Relaxed surfaces of ZrSi (Cmcm)

Miller indices refer to the conventional cell with roughly a = 3.8 Å, b = 9.9 Å, c = 3.7 Å. A slab's termination, or an adsorbate's site, needn't be the most stable one. Unless it was free, the lattice is the bulk crystal's, which may come from another functional.

A (010) slab with Si2 beyond the crystal's formula (Si12Zr10), relaxed in r2SCAN:
22
Lattice="3.7681 0 0 0 7.5213 0 0 0 27.8321" pbc="T T F"
Zr 0 2.814 7.717
Si 1.884 0.944 8.196
Si 1.884 4.681 8.202
Si 1.884 6.575 9.671
Si 1.884 2.812 9.763
Zr 0 0.93 10.372
Zr 0 4.699 10.367
Zr 1.884 2.822 12.485
Zr 1.884 6.579 12.477
Si 0 0.937 13.141
Si 0 4.705 13.142
Si 0 2.824 14.691
Si 0 6.577 14.69
Zr 1.884 0.938 15.347
Zr 1.884 4.703 15.356
Zr 0 2.83 17.46
Zr 0 6.583 17.465
Si 1.884 0.949 18.069
Si 1.884 4.706 18.161
Si 1.884 2.817 19.636
Si 1.884 6.601 19.63
Zr 0 0.947 20.116

A (010) slab with Si8 beyond the crystal's formula (Si16Zr8), relaxed in r2SCAN:
24
Lattice="3.7606 0 0 0 7.5363 0 0 0 28.368" pbc="T T F"
Si 2.82 0.315 7.794
Si 2.82 3.464 7.844
Si 0.94 1.885 8.1
Si 2.82 5.665 8.631
Zr 0.94 3.786 10.188
Zr 0.94 7.52 10.18
Si 2.82 1.88 10.884
Si 2.82 5.658 11.053
Si 0.94 1.88 12.444
Si 0.94 5.656 12.518
Zr 2.82 0.01 13.125
Zr 2.82 3.758 13.103
Zr 0.94 1.874 15.243
Zr 0.94 5.663 15.265
Si 2.82 0.004 15.924
Si 2.82 3.765 15.85
Si 0.94 3.763 17.315
Si 0.94 0.004 17.484
Zr 2.82 1.901 18.188
Zr 2.82 5.634 18.18
Si 0.94 3.755 19.737
Si 2.82 -0.001 20.268
Si 0.94 5.957 20.524
Si 0.94 1.569 20.574
